Relaxed point defects in Pt2Zn3MgO8 (Cmm2)

Each is one defect in a periodic cell, named by the atoms that it adds and removes. Nearby atoms may have rearranged, and its site needn't be the most stable one. Unless it was free, the lattice is the bulk crystal's, which may come from another functional.

O in place of one Pt atom (Mg8O65Pt15Zn24, charge -3, atomic moments summing to 0.9 μB), loosely relaxed in r2SCAN:
112
Lattice="-11.9602 0 0 -5.9801 -6.1033 8.5221 -5.9801 6.1033 8.5221" pbc="T T T"
O -7.4 -0.356 1.967
O -10.369 -0.159 1.953
O -4.333 0.023 2.047
O -1.65 0.01 2.005
Zn -11.788 -0.026 3.302
Zn -6.439 0.079 3.528
O -8.663 0.785 3.866
O -8.946 -1.79 4.101
O -3.038 -1.598 4.096
O -3.021 1.649 4.103
Zn -10.532 -3.054 4.276
Zn -13.463 -2.972 4.338
Zn -4.518 -3.045 4.317
O -11.966 -1.632 4.303
O -11.964 1.586 4.275
Zn -13.422 2.989 4.301
O -6.017 -1.601 4.439
O -5.969 1.703 4.428
O -8.849 1.926 4.609
Zn -15.004 0.023 5.213
Zn -8.978 -0.382 5.422
Mg -11.998 -1.522 6.287
Mg -11.956 1.52 6.261
Pt -11.963 -4.556 6.422
O -13.326 -3.069 6.404
O -10.6 -3.058 6.391
O -7.343 -3.024 6.409
O -4.623 -2.999 6.387
Pt -5.989 -1.532 6.445
O -13.405 0.011 6.436
Pt -5.992 1.574 6.439
O -4.611 3.031 6.414
O -13.316 3.073 6.385
O -10.617 3.071 6.364
O -7.272 3.115 6.45
Pt -11.955 4.566 6.398
O -10.564 -0.028 6.468
O -7.352 0.001 6.501
O -4.635 0.014 6.466
Zn -8.967 3.059 7.341
Zn -8.976 -3.063 7.438
Zn -14.936 3.066 7.444
Zn -14.973 -3.145 7.493
O -5.968 -4.732 8.416
O -11.965 -1.342 8.38
Pt -13.481 0.002 8.437
O -11.965 1.367 8.383
O -11.942 4.697 8.406
O -6 4.755 8.411
Mg -10.522 -6.096 8.515
O -14.941 -4.763 8.472
O -11.925 -4.658 8.453
O -5.998 -1.405 8.478
Mg -16.504 -0.014 8.524
Pt -10.46 0.009 8.455
Mg -7.424 0.013 8.54
O -5.986 1.422 8.473
Mg -13.436 -6.025 8.582
O -8.967 -4.705 8.576
O -14.948 -1.392 8.573
O -8.982 -1.374 8.582
O -14.964 1.378 8.57
O -8.981 1.398 8.574
O -14.947 4.712 8.582
O -8.962 4.727 8.565
Zn -17.848 -3.041 9.507
Zn -12.067 -3.048 9.495
Zn -17.957 3.082 9.456
Zn -11.996 3.108 9.461
O -13.581 0.021 10.516
O -10.323 0.021 10.533
Pt -8.99 -4.564 10.623
O -10.297 -3.029 10.628
O -7.637 -3.03 10.637
Pt -14.978 -1.545 10.626
Pt -8.95 -1.509 10.638
O -16.374 0.004 10.579
O -7.609 0.025 10.607
Pt -14.998 1.508 10.62
Pt -8.958 1.548 10.63
O -16.35 3.009 10.635
O -13.599 2.974 10.624
O -10.314 3.066 10.629
O -7.644 3.064 10.646
Pt -14.931 4.533 10.617
Pt -8.997 4.601 10.616
O -16.358 -2.95 10.692
O -13.521 -2.893 10.705
Zn -17.91 -0.01 11.905
Zn -11.993 0.031 11.878
O -14.956 -1.599 12.625
O -8.92 -1.595 12.636
O -14.996 1.577 12.619
O -8.953 1.661 12.626
Zn -16.513 -3.127 12.654
Zn -13.34 -2.874 12.713
O -11.945 1.654 12.818
Zn -13.429 2.958 12.82
Zn -10.446 -2.977 12.856
O -17.957 -1.644 12.902
O -11.877 -1.564 12.853
O -17.978 1.626 12.92
Zn -20.91 0.048 13.78
Zn -14.957 -0.013 13.762
Mg -11.911 -1.468 14.844
Mg -11.927 1.53 14.825
O -19.282 0.005 14.975
O -16.574 0.005 14.97
O -13.37 0.03 14.974
O -10.519 0.041 14.962
Pt -22.382 0.014 16.992
Pt -13.47 0.015 16.97

Mg in place of one O atom (Mg9O63Pt16Zn24, charge +2), loosely relaxed in r2SCAN:
112
Lattice="-11.9602 0 0 -5.9801 -6.1033 8.5221 -5.9801 6.1033 8.5221" pbc="T T T"
Pt -8.931 -1.406 2.019
O -7.516 0 1.992
O -4.391 -0.001 2.023
O -1.708 -0.002 1.98
Pt -8.932 1.406 2.018
Zn -5.938 0 3.4
Mg -10.628 -0.001 3.828
Zn -13.181 0.003 3.958
O -2.92 -1.525 4.084
O -9.073 -1.435 4.057
O -9.071 1.438 4.057
O -2.91 1.512 4.083
Zn -13.416 -3.021 4.302
Zn -10.451 -3.007 4.296
O -11.924 -1.456 4.271
O -11.92 1.458 4.271
Zn -13.415 3.018 4.302
Zn -10.449 3.008 4.296
O -5.974 -1.625 4.434
O -5.972 1.625 4.434
Zn -15.161 -0.005 5.386
Zn -8.721 0.002 5.425
Mg -11.936 -1.529 6.321
Mg -11.934 1.529 6.321
Pt -11.927 -4.554 6.376
O -13.286 -3.057 6.356
O -10.581 -3.051 6.354
O -7.328 -3.024 6.379
O -4.602 -3.03 6.382
O -13.398 0 6.435
O -10.49 0 6.435
O -7.327 3.024 6.379
O -4.602 3.029 6.382
O -13.285 3.057 6.356
O -10.579 3.051 6.353
Pt -11.927 4.553 6.376
Pt -5.963 -1.558 6.472
Pt -5.963 1.557 6.472
O -7.27 0 6.589
O -4.647 -0.001 6.576
Zn -14.919 -3.031 7.393
Zn -8.961 -3.044 7.414
Zn -14.919 3.029 7.392
Zn -8.96 3.043 7.415
O -5.926 -4.767 8.415
O -11.914 -4.671 8.412
O -11.959 -1.354 8.398
O -11.959 1.352 8.397
O -11.915 4.671 8.412
O -5.927 4.766 8.415
O -14.864 -4.732 8.525
O -8.955 -4.72 8.548
O -5.97 -1.435 8.505
Pt -13.477 -0.001 8.454
Pt -10.438 0 8.455
O -5.969 1.435 8.505
O -14.865 4.731 8.526
O -8.954 4.72 8.548
O -14.944 -1.39 8.583
O -8.967 -1.382 8.591
Mg -16.499 0 8.59
Mg -7.402 0 8.599
O -14.944 1.388 8.583
O -8.966 1.38 8.59
Zn -11.969 3.05 9.449
Zn -17.924 -3.088 9.476
Zn -11.969 -3.051 9.45
Zn -17.925 3.088 9.476
O -13.641 0 10.535
O -10.301 -0.002 10.534
Pt -9.02 -4.575 10.584
O -16.263 -3.138 10.628
O -7.644 -3.083 10.646
O -10.318 -3.041 10.649
Pt -14.977 -1.562 10.631
Pt -8.948 -1.539 10.64
O -16.304 0.001 10.627
O -7.604 -0.002 10.64
Pt -8.948 1.536 10.64
Pt -14.977 1.564 10.63
O -10.319 3.037 10.649
O -16.264 3.139 10.627
O -7.644 3.08 10.645
Pt -9.022 4.571 10.583
O -13.624 -3.06 10.659
O -13.624 3.06 10.658
Zn -17.923 -0.001 11.927
Zn -11.974 0.001 11.915
O -14.958 -1.66 12.63
O -8.94 -1.654 12.638
O -8.941 1.648 12.638
O -14.96 1.663 12.629
Zn -13.421 -3.007 12.824
Zn -10.486 -2.989 12.837
O -11.955 -1.635 12.808
O -11.955 1.636 12.807
Zn -13.422 3.008 12.824
Zn -10.485 2.99 12.837
O -17.914 -1.678 12.874
O -17.916 1.676 12.874
Zn -20.907 -0.002 13.741
Zn -14.926 0.002 13.73
Mg -11.945 -1.514 14.814
Mg -11.944 1.514 14.813
O -19.259 -0.001 14.912
O -16.558 0 14.922
O -13.353 0.001 14.967
O -10.526 -0.001 14.984
Pt -22.307 0 16.993
Mg -19.304 0 16.952
Mg -16.466 0 16.972
Pt -13.438 0 16.957

Mg in place of one O atom (Mg9O63Pt16Zn24, charge +1, atomic moments summing to 1 μB), loosely relaxed in r2SCAN:
112
Lattice="-11.9602 0 0 -5.9801 -6.1033 8.5221 -5.9801 6.1033 8.5221" pbc="T T T"
Pt -8.987 -1.433 2.034
O -7.559 0 2.011
O -4.396 -0.001 2.029
O -1.708 -0.002 1.984
Pt -8.987 1.433 2.033
Zn -6.013 0 3.368
Mg -10.624 0 3.753
Zn -13.179 0.003 3.964
O -9.088 -1.456 4.076
O -2.916 -1.526 4.085
O -9.086 1.457 4.075
O -2.909 1.517 4.085
Zn -13.411 -3.022 4.304
Zn -10.443 -3.022 4.297
O -11.924 -1.456 4.262
O -11.92 1.459 4.263
Zn -13.409 3.021 4.304
Zn -10.442 3.022 4.297
O -5.964 -1.62 4.427
O -5.962 1.62 4.426
Zn -15.168 -0.004 5.381
Zn -8.737 0.001 5.403
Mg -11.929 -1.528 6.309
Mg -11.928 1.528 6.31
Pt -11.936 -4.555 6.39
O -13.289 -3.054 6.36
O -10.583 -3.058 6.356
O -7.328 -3.024 6.36
O -4.6 -3.025 6.383
O -13.4 0 6.419
O -10.491 0 6.436
O -7.328 3.024 6.36
O -4.6 3.024 6.383
O -13.289 3.054 6.361
O -10.582 3.058 6.356
Pt -11.935 4.555 6.39
Pt -5.966 -1.558 6.462
Pt -5.966 1.557 6.461
O -7.279 0 6.573
O -4.65 -0.001 6.574
Zn -14.922 -3.042 7.411
Zn -8.954 -3.045 7.404
Zn -14.921 3.041 7.411
Zn -8.953 3.043 7.404
O -5.944 -4.76 8.414
O -11.923 -4.668 8.423
O -11.944 -1.349 8.376
Pt -13.464 -0.001 8.443
Pt -10.429 -0.001 8.448
O -11.943 1.348 8.375
O -11.923 4.668 8.423
O -5.944 4.759 8.415
O -14.892 -4.723 8.538
O -5.973 -1.434 8.494
O -5.972 1.434 8.494
O -14.893 4.722 8.539
O -8.963 -4.717 8.551
O -14.937 -1.384 8.58
O -8.958 -1.386 8.588
Mg -16.498 0 8.591
Mg -7.4 0 8.588
O -14.937 1.382 8.58
O -8.957 1.384 8.587
O -8.962 4.716 8.551
Zn -17.917 -3.082 9.478
Zn -11.982 -3.038 9.462
Zn -11.983 3.037 9.462
Zn -17.917 3.082 9.478
O -13.611 0 10.523
O -10.292 -0.002 10.53
Pt -9.022 -4.578 10.588
O -16.276 -3.083 10.639
O -7.642 -3.084 10.646
O -10.307 -3.036 10.649
Pt -14.956 -1.547 10.63
Pt -8.939 -1.535 10.638
O -16.327 0 10.619
O -7.592 -0.001 10.633
Pt -14.957 1.547 10.63
Pt -8.94 1.533 10.638
O -10.308 3.033 10.648
O -16.276 3.083 10.638
O -7.642 3.081 10.646
Pt -9.023 4.574 10.587
O -13.535 -2.954 10.675
O -13.535 2.953 10.674
Zn -17.906 0 11.92
Zn -11.968 0 11.909
O -14.949 -1.646 12.631
O -8.93 -1.648 12.638
O -14.95 1.647 12.631
O -8.932 1.645 12.638
Zn -13.399 -3.006 12.782
Zn -10.482 -2.986 12.838
O -11.932 -1.622 12.826
O -11.932 1.622 12.826
Zn -13.399 3.005 12.782
Zn -10.481 2.986 12.837
O -17.917 -1.67 12.886
O -17.919 1.67 12.886
Zn -14.929 0.001 13.736
Zn -20.916 -0.001 13.756
Mg -11.943 -1.513 14.818
Mg -11.943 1.513 14.818
O -19.268 0 14.94
O -16.564 0 14.935
O -13.359 0.001 14.973
O -10.532 -0.002 14.98
Pt -22.323 0 17.002
Mg -19.329 -0.001 17
Mg -16.479 -0.001 16.984
Pt -13.447 0 16.959

Mg in place of one Pt atom (Mg9O64Pt15Zn24, charge -2), loosely relaxed in r2SCAN:
112
Lattice="-11.9602 0 0 -5.9801 -6.1033 8.5221 -5.9801 6.1033 8.5221" pbc="T T T"
Mg -4.538 0.003 0.006
Mg -7.435 0.038 0.053
O -10.325 -0.023 2.02
O -1.664 -0.003 2.028
Pt -8.938 -1.502 2.138
O -7.552 -0.04 2.089
O -4.36 -0.002 2.09
Mg -8.927 1.537 2.187
Zn -11.864 -0.019 3.349
Zn -6.078 -0.025 3.394
O -8.931 -1.622 4.139
O -3.026 -1.626 4.119
O -3.03 1.629 4.122
O -8.94 1.625 4.181
Zn -7.461 -3.097 4.339
Zn -10.48 -2.986 4.335
O -11.969 -1.637 4.31
O -11.995 1.599 4.301
Zn -10.46 2.93 4.276
Zn -13.431 2.99 4.333
Zn -7.481 3.034 4.274
Zn -4.506 3.098 4.338
Zn -4.496 -3.108 4.351
Zn -13.444 -2.997 4.351
O -5.966 -1.652 4.43
O -5.952 1.611 4.424
Zn -14.975 0.001 5.243
Zn -8.946 0.049 5.236
Mg -11.967 -1.512 6.3
Mg -11.957 1.509 6.288
Pt -11.957 -4.561 6.442
O -13.316 -3.07 6.425
O -10.604 -3.066 6.416
O -7.329 -3.038 6.424
O -4.615 -3.035 6.422
Pt -5.974 -1.545 6.447
Pt -5.974 1.538 6.441
O -7.314 3.038 6.422
O -4.617 3.03 6.421
O -13.314 3.07 6.422
O -10.614 3.065 6.409
Pt -11.957 4.56 6.437
O -13.394 0.004 6.468
O -10.542 -0.008 6.477
O -7.332 -0.006 6.484
O -4.613 -0.006 6.484
Zn -8.969 -3.05 7.437
Zn -8.966 3.045 7.397
Zn -14.95 -3.132 7.497
Zn -14.948 3.071 7.451
O -5.98 -4.741 8.421
O -11.963 -1.346 8.399
O -11.966 1.359 8.407
O -5.986 4.748 8.409
O -11.935 -4.67 8.478
O -5.992 -1.41 8.481
Mg -16.499 -0.007 8.542
Pt -13.485 -0.003 8.466
Pt -10.455 0.002 8.466
Mg -7.425 0.003 8.532
O -5.981 1.419 8.485
O -11.959 4.696 8.471
O -14.949 -4.732 8.617
O -8.969 -4.72 8.594
O -14.954 -1.385 8.589
O -8.977 -1.379 8.6
O -14.957 1.386 8.6
O -8.974 1.384 8.599
O -14.949 4.727 8.608
O -8.968 4.72 8.589
Zn -17.871 -3.04 9.515
Zn -12.033 -3.03 9.503
Zn -17.926 3.072 9.468
Zn -11.98 3.059 9.47
Pt -9.001 -4.567 10.643
O -7.636 -3.064 10.647
O -13.6 -3.004 10.63
O -10.309 -3.038 10.643
Pt -14.983 -1.554 10.641
Pt -8.943 -1.54 10.65
O -16.342 0.013 10.618
O -13.612 0.01 10.55
O -10.301 0.003 10.565
O -7.599 0.001 10.624
Pt -8.941 1.539 10.648
O -10.312 3.038 10.648
Pt -8.999 4.568 10.64
O -16.323 -3.031 10.675
Pt -14.982 1.537 10.653
O -13.608 3.039 10.656
O -16.299 3.065 10.658
O -7.629 3.063 10.651
Zn -11.993 -0.02 11.941
Zn -17.909 -0.017 11.957
O -14.98 -1.618 12.64
O -8.931 -1.627 12.65
O -8.934 1.626 12.649
O -14.988 1.631 12.651
O -11.966 -1.659 12.833
O -11.961 1.629 12.828
O -17.933 -1.66 12.945
O -17.944 1.634 12.941
Zn -20.911 0 13.789
Zn -14.965 -0.013 13.755
Mg -11.957 -1.515 14.823
Mg -11.945 1.511 14.832
O -19.292 0.002 15.004
O -16.573 -0.002 14.993
O -13.383 0.006 14.989
O -10.529 0.003 14.992
Pt -22.394 0.017 17.014
Pt -13.465 0.002 16.986

Zn in place of one O atom (Mg8O63Pt16Zn25, charge +2), loosely relaxed in r2SCAN:
112
Lattice="-11.9602 0 0 -5.9801 -6.1033 8.5221 -5.9801 6.1033 8.5221" pbc="T T T"
Pt -8.944 -1.435 2.04
O -7.538 -0.014 2.01
O -4.396 -0.01 2.037
O -1.712 -0.007 1.988
Pt -8.94 1.41 2.04
Zn -5.96 -0.016 3.411
Zn -10.665 -0.016 3.533
Zn -13.161 -0.028 3.978
O -14.82 -1.506 4.092
O -8.978 -1.526 4.076
O -8.979 1.505 4.076
O -2.896 1.522 4.093
O -11.854 -1.466 4.248
O -11.867 1.423 4.243
Zn -13.427 -3.053 4.306
Zn -10.444 -3.028 4.306
Zn -13.435 3.031 4.303
Zn -10.445 2.995 4.302
Zn -7.453 3.074 4.303
O -5.948 -1.646 4.43
O -5.956 1.615 4.429
Zn -15.174 0.009 5.388
Zn -8.843 -0.01 5.392
Mg -11.919 -1.532 6.315
Mg -11.922 1.504 6.31
O -13.287 3.032 6.348
Pt -11.939 -4.568 6.384
O -13.286 -3.058 6.352
O -10.588 -3.071 6.362
O -7.345 -3.037 6.385
O -4.616 -3.038 6.389
O -13.403 -0.01 6.419
O -10.589 3.041 6.357
O -7.347 3.016 6.383
O -4.618 3.014 6.391
Pt -11.939 4.539 6.383
Pt -5.986 -1.567 6.464
O -10.515 -0.012 6.482
O -7.317 -0.012 6.545
Pt -5.989 1.543 6.463
O -4.67 -0.01 6.565
Zn -8.971 -3.051 7.428
Zn -14.926 -3.039 7.392
Zn -14.926 3.019 7.39
Zn -8.972 3.032 7.425
O -5.95 -4.774 8.419
O -11.934 -4.688 8.419
O -11.971 -1.364 8.402
Pt -13.487 -0.011 8.445
O -11.971 1.344 8.401
O -11.935 4.659 8.418
O -5.95 4.754 8.416
O -14.894 -4.744 8.54
O -5.997 -1.44 8.497
Pt -10.456 -0.009 8.478
O -5.997 1.42 8.498
O -14.897 4.719 8.54
O -8.974 -4.73 8.561
O -14.959 -1.397 8.573
O -8.986 -1.393 8.608
Mg -16.52 -0.009 8.581
Mg -7.429 -0.01 8.576
O -14.958 1.376 8.573
O -8.984 1.373 8.607
O -8.975 4.707 8.56
Zn -11.97 -3.063 9.447
Zn -17.938 -3.09 9.474
Zn -11.97 3.038 9.454
Zn -17.936 3.072 9.472
O -13.65 -0.012 10.521
Pt -9.028 -4.582 10.597
O -16.276 -3.139 10.631
O -13.636 -3.071 10.633
Pt -14.985 -1.57 10.621
O -16.316 -0.012 10.622
O -10.307 -0.008 10.561
O -7.612 -0.009 10.64
Pt -14.988 1.546 10.623
O -13.638 3.048 10.637
O -16.276 3.115 10.63
Pt -9.022 4.566 10.596
O -7.651 -3.089 10.653
O -10.326 -3.047 10.658
Pt -8.955 -1.545 10.653
Pt -8.954 1.529 10.652
O -10.324 3.032 10.666
O -7.647 3.07 10.653
Zn -17.929 -0.017 11.927
Zn -11.991 -0.014 11.919
O -14.969 -1.662 12.619
O -14.971 1.635 12.622
O -8.957 -1.649 12.653
O -8.958 1.641 12.653
Zn -10.497 -2.995 12.844
O -11.975 -1.65 12.811
O -11.981 1.621 12.814
Zn -13.436 3.005 12.829
Zn -10.504 2.965 12.842
O -17.924 -1.695 12.88
O -17.926 1.66 12.882
Zn -14.941 -0.017 13.732
Zn -20.921 -0.006 13.759
Mg -11.967 -1.531 14.818
Mg -11.968 1.507 14.821
O -19.275 -0.014 14.925
O -16.573 -0.015 14.934
O -13.373 -0.012 14.973
O -10.544 -0.011 14.997
Pt -22.337 -0.01 17
Mg -19.33 -0.014 16.965
Mg -16.485 -0.013 16.986
Pt -13.459 -0.01 16.961

Zn in place of one O atom (Mg8O63Pt16Zn25, charge -2), loosely relaxed in r2SCAN:
112
Lattice="-11.9602 0 0 -5.9801 -6.1033 8.5221 -5.9801 6.1033 8.5221" pbc="T T T"
Pt -10.525 -0.001 0.127
Mg -7.505 0.001 0.064
O -1.712 0.006 2.006
O -7.616 0.003 2.148
O -4.407 0.007 2.061
Pt -9.019 -1.499 2.209
Pt -9.02 1.502 2.211
Zn -10.884 -0.006 2.888
Zn -6.077 0 3.399
O -14.826 -1.514 4.096
Zn -13.134 0.003 4.065
O -14.831 1.517 4.098
O -8.881 -1.661 4.231
O -11.877 -1.477 4.175
O -11.881 1.484 4.183
O -8.882 1.663 4.234
Zn -13.383 -3.035 4.279
Zn -10.397 -3.028 4.316
Zn -13.381 3.034 4.285
Zn -10.399 3.027 4.321
O -5.875 -1.628 4.43
O -5.878 1.625 4.435
Zn -15.23 -0.001 5.343
Zn -8.895 0 5.256
Mg -11.905 -1.524 6.246
O -13.406 0.001 6.338
Mg -11.906 1.525 6.253
Pt -11.966 -4.566 6.419
O -13.309 -3.053 6.362
O -10.599 -3.076 6.369
O -7.3 -3.066 6.375
O -4.588 -3.019 6.408
O -10.518 0.001 6.421
O -4.589 3.013 6.415
O -13.308 3.054 6.369
O -10.598 3.076 6.376
O -7.301 3.062 6.382
Pt -11.965 4.566 6.424
Pt -5.98 -1.564 6.453
O -7.326 -0.003 6.498
Pt -5.981 1.559 6.457
O -4.669 -0.002 6.574
Zn -8.937 -3.048 7.38
Zn -8.938 3.044 7.386
Zn -14.929 -3.117 7.486
Zn -14.928 3.113 7.49
O -11.931 -1.344 8.294
O -11.931 1.34 8.301
O -6.05 -4.734 8.421
Pt -13.459 -0.003 8.392
Pt -10.427 -0.003 8.415
O -6.05 4.733 8.424
O -11.992 -4.679 8.45
O -5.995 -1.433 8.488
Mg -7.419 -0.004 8.535
O -5.994 1.426 8.493
O -11.993 4.682 8.455
O -9.023 -4.703 8.563
O -14.933 -1.38 8.563
O -8.961 -1.394 8.568
Mg -16.508 -0.003 8.59
O -14.933 1.372 8.563
O -8.959 1.385 8.568
O -9.025 4.705 8.564
O -15.006 -4.714 8.687
O -15.005 4.712 8.685
Zn -11.968 -3.007 9.427
Zn -11.965 3.008 9.431
Zn -17.89 -3.079 9.491
Zn -17.892 3.075 9.494
O -13.55 -0.003 10.467
O -10.293 -0.01 10.512
Pt -9.023 -4.572 10.603
O -7.621 -3.094 10.643
O -10.302 -3.033 10.645
Pt -14.927 -1.512 10.618
Pt -8.926 -1.546 10.619
O -16.371 -0.005 10.604
O -7.579 -0.01 10.604
Pt -14.928 1.507 10.618
Pt -8.927 1.535 10.619
O -10.299 3.031 10.645
O -7.624 3.091 10.64
Pt -9.022 4.577 10.602
O -16.283 -3 10.693
O -13.369 -2.734 10.675
O -13.379 2.744 10.668
O -16.281 3 10.688
Zn -17.901 -0.003 11.907
Zn -11.955 -0.007 11.894
O -8.9 -1.651 12.616
O -14.941 -1.595 12.622
O -14.943 1.594 12.621
O -8.901 1.646 12.615
Zn -13.36 -2.988 12.749
Zn -13.359 2.986 12.744
O -11.913 1.608 12.844
Zn -10.458 -2.953 12.865
O -17.909 -1.655 12.921
O -11.914 -1.616 12.854
O -17.91 1.654 12.915
Zn -10.458 2.949 12.857
Zn -20.952 -0.002 13.759
Zn -14.943 0 13.754
Mg -11.89 -1.474 14.835
Mg -11.889 1.469 14.829
O -10.523 -0.002 14.851
O -19.301 0 14.994
O -16.586 0.001 14.982
O -13.392 -0.001 14.982
Mg -16.543 0.001 17.032
Pt -13.515 0 16.959

Zn in place of one O atom (Mg8O63Pt16Zn25, charge +1, atomic moments summing to 1 μB), loosely relaxed in r2SCAN:
112
Lattice="-11.9602 0 0 -5.9801 -6.1033 8.5221 -5.9801 6.1033 8.5221" pbc="T T T"
O -7.583 -0.011 2.033
O -4.395 -0.011 2.043
O -1.716 -0.009 1.996
Pt -9.001 -1.46 2.061
Pt -9.002 1.438 2.058
Zn -10.684 -0.012 3.447
Zn -6.03 -0.012 3.384
Zn -13.159 -0.026 3.986
O -8.982 -1.557 4.1
O -14.826 -1.515 4.092
O -8.99 1.534 4.097
O -2.897 1.52 4.094
O -11.86 -1.469 4.24
O -11.878 1.432 4.237
Zn -13.418 -3.052 4.306
Zn -10.434 -3.039 4.307
Zn -13.424 3.026 4.305
Zn -10.437 3.011 4.305
O -5.94 -1.64 4.421
O -5.948 1.612 4.423
Zn -15.183 0.002 5.379
Zn -8.851 -0.009 5.358
Mg -11.914 -1.532 6.302
Mg -11.918 1.506 6.3
Pt -11.947 -4.569 6.398
O -13.291 -3.057 6.357
O -10.59 -3.078 6.365
O -7.344 -3.041 6.371
O -4.614 -3.033 6.389
O -13.404 -0.011 6.404
O -13.294 3.033 6.357
O -7.345 3.018 6.37
O -4.616 3.009 6.393
O -10.593 3.05 6.361
Pt -11.949 4.542 6.398
Pt -5.99 -1.566 6.452
O -10.512 -0.011 6.472
O -7.324 -0.012 6.528
Pt -5.992 1.542 6.454
O -4.673 -0.011 6.562
Zn -8.965 -3.053 7.418
Zn -14.93 -3.049 7.409
Zn -14.931 3.03 7.412
Zn -8.967 3.033 7.414
O -5.963 -4.768 8.42
O -11.942 -4.681 8.432
O -11.955 -1.358 8.378
Pt -13.478 -0.011 8.433
O -11.955 1.338 8.377
O -11.944 4.659 8.431
O -5.962 4.748 8.42
O -6 -1.439 8.485
Pt -10.444 -0.01 8.466
O -6 1.419 8.488
O -14.92 -4.733 8.555
O -8.979 -4.729 8.563
O -14.952 -1.392 8.571
O -8.976 -1.397 8.603
Mg -16.519 -0.01 8.581
Mg -7.427 -0.011 8.564
O -14.951 1.369 8.572
O -8.975 1.377 8.601
O -14.921 4.712 8.558
O -8.98 4.705 8.562
Zn -17.929 -3.083 9.474
Zn -11.987 -3.045 9.46
Zn -11.989 3.025 9.462
Zn -17.925 3.065 9.474
O -13.618 -0.014 10.509
Pt -9.028 -4.578 10.599
O -16.29 -3.082 10.642
Pt -14.968 -1.554 10.623
Pt -8.949 -1.549 10.648
O -16.339 -0.013 10.613
O -10.298 -0.009 10.554
O -7.606 -0.01 10.632
Pt -14.968 1.528 10.624
Pt -8.948 1.531 10.646
O -16.286 3.059 10.641
Pt -9.025 4.56 10.598
O -7.645 -3.091 10.653
O -13.554 -2.972 10.655
O -10.319 -3.044 10.658
O -13.553 2.946 10.656
O -10.319 3.026 10.662
O -7.642 3.071 10.653
Zn -17.916 -0.016 11.919
Zn -11.986 -0.015 11.91
O -14.961 -1.645 12.622
O -8.944 -1.649 12.649
O -14.962 1.615 12.624
O -8.948 1.638 12.648
Zn -13.414 -3.024 12.788
Zn -10.491 -2.993 12.846
O -11.952 -1.637 12.83
O -11.957 1.607 12.832
Zn -13.417 2.998 12.79
Zn -10.499 2.963 12.842
O -17.927 -1.686 12.894
O -17.926 1.654 12.894
Zn -14.943 -0.016 13.74
Zn -20.925 -0.006 13.767
Mg -11.962 -1.529 14.823
Mg -11.964 1.505 14.825
O -16.579 -0.014 14.948
O -19.284 -0.012 14.953
O -13.377 -0.012 14.981
O -10.546 -0.012 14.993
Pt -22.348 -0.01 17.002
Mg -19.352 -0.01 17.015
Mg -16.497 -0.012 16.998
Pt -13.464 -0.011 16.966

Zn in place of one O atom (Mg8O63Pt16Zn25, charge -1, atomic moments summing to 0.9 μB), loosely relaxed in r2SCAN:
112
Lattice="-11.9602 0 0 -5.9801 -6.1033 8.5221 -5.9801 6.1033 8.5221" pbc="T T T"
Pt -10.457 -0.001 0.03
Mg -7.467 -0.001 0.052
O -1.7 -0.001 2.009
O -7.636 0 2.117
O -4.388 -0.001 2.058
Pt -9.044 -1.495 2.166
Pt -9.046 1.494 2.166
Zn -10.81 -0.002 3.132
Zn -6.101 -0.002 3.389
O -14.832 -1.52 4.097
Zn -13.162 -0.001 4.058
O -14.834 1.519 4.098
O -8.922 -1.637 4.194
O -11.875 -1.463 4.203
O -11.876 1.462 4.204
O -8.923 1.636 4.194
Zn -13.394 -3.041 4.298
Zn -10.405 -3.04 4.321
Zn -13.392 3.038 4.298
Zn -10.405 3.039 4.321
O -5.894 -1.626 4.422
O -5.896 1.623 4.423
Zn -15.232 -0.001 5.347
Zn -8.88 0 5.279
Mg -11.903 -1.525 6.268
Mg -11.903 1.523 6.268
Pt -11.958 -4.564 6.422
O -13.302 -3.05 6.365
O -10.593 -3.077 6.375
O -7.315 -3.054 6.365
O -4.596 -3.016 6.401
Pt -5.985 -1.56 6.448
O -13.405 0 6.355
O -10.513 -0.001 6.44
Pt -5.985 1.557 6.448
O -13.302 3.049 6.366
O -4.597 3.013 6.403
O -10.593 3.075 6.375
O -7.314 3.051 6.365
Pt -11.958 4.563 6.422
O -7.328 -0.001 6.5
O -4.674 -0.001 6.57
Zn -8.939 -3.049 7.391
Zn -8.939 3.046 7.391
Zn -14.931 -3.091 7.467
Zn -14.93 3.089 7.468
O -11.929 -1.343 8.32
O -11.929 1.34 8.319
O -6.015 -4.739 8.417
Pt -13.457 -0.002 8.398
Pt -10.426 -0.001 8.429
O -6.015 4.737 8.418
O -11.968 -4.68 8.453
O -5.997 -1.43 8.482
Mg -7.417 -0.001 8.537
O -5.996 1.429 8.483
O -11.969 4.679 8.453
O -14.974 -4.71 8.643
O -8.998 -4.708 8.568
O -14.935 -1.375 8.563
O -8.957 -1.391 8.579
Mg -16.511 -0.001 8.586
O -14.934 1.372 8.563
O -8.956 1.389 8.578
O -14.975 4.708 8.644
O -8.998 4.705 8.567
Zn -11.97 -3.014 9.439
Zn -11.971 3.012 9.437
Zn -17.899 -3.076 9.479
Zn -17.898 3.074 9.479
O -13.563 -0.001 10.469
O -10.282 -0.002 10.524
Pt -9.014 -4.577 10.604
O -7.631 -3.082 10.648
O -10.292 -3.032 10.648
Pt -14.934 -1.518 10.618
Pt -8.928 -1.533 10.628
O -16.362 -0.001 10.603
O -7.578 -0.001 10.611
Pt -14.934 1.516 10.618
Pt -8.929 1.531 10.627
O -10.292 3.03 10.649
O -7.631 3.079 10.648
Pt -9.014 4.575 10.603
O -16.292 -3.002 10.68
O -13.406 -2.784 10.666
O -13.406 2.782 10.666
O -16.291 3.001 10.679
Zn -17.889 -0.001 11.915
Zn -11.974 -0.002 11.897
O -14.94 -1.6 12.621
O -8.906 -1.645 12.624
O -14.942 1.599 12.62
O -8.909 1.643 12.623
Zn -13.371 -2.998 12.742
Zn -13.371 2.995 12.741
O -11.917 -1.614 12.842
O -11.918 1.609 12.842
Zn -10.465 -2.959 12.856
O -17.912 -1.658 12.918
O -17.914 1.656 12.918
Zn -10.467 2.956 12.855
Zn -20.94 -0.001 13.767
Zn -14.94 0 13.753
Mg -11.918 -1.491 14.825
Mg -11.918 1.488 14.825
O -10.541 -0.002 14.873
O -19.296 -0.001 14.991
O -16.581 -0.001 14.977
O -13.385 -0.001 14.986
Mg -16.519 -0.001 17.024
Pt -13.488 -0.001 16.967
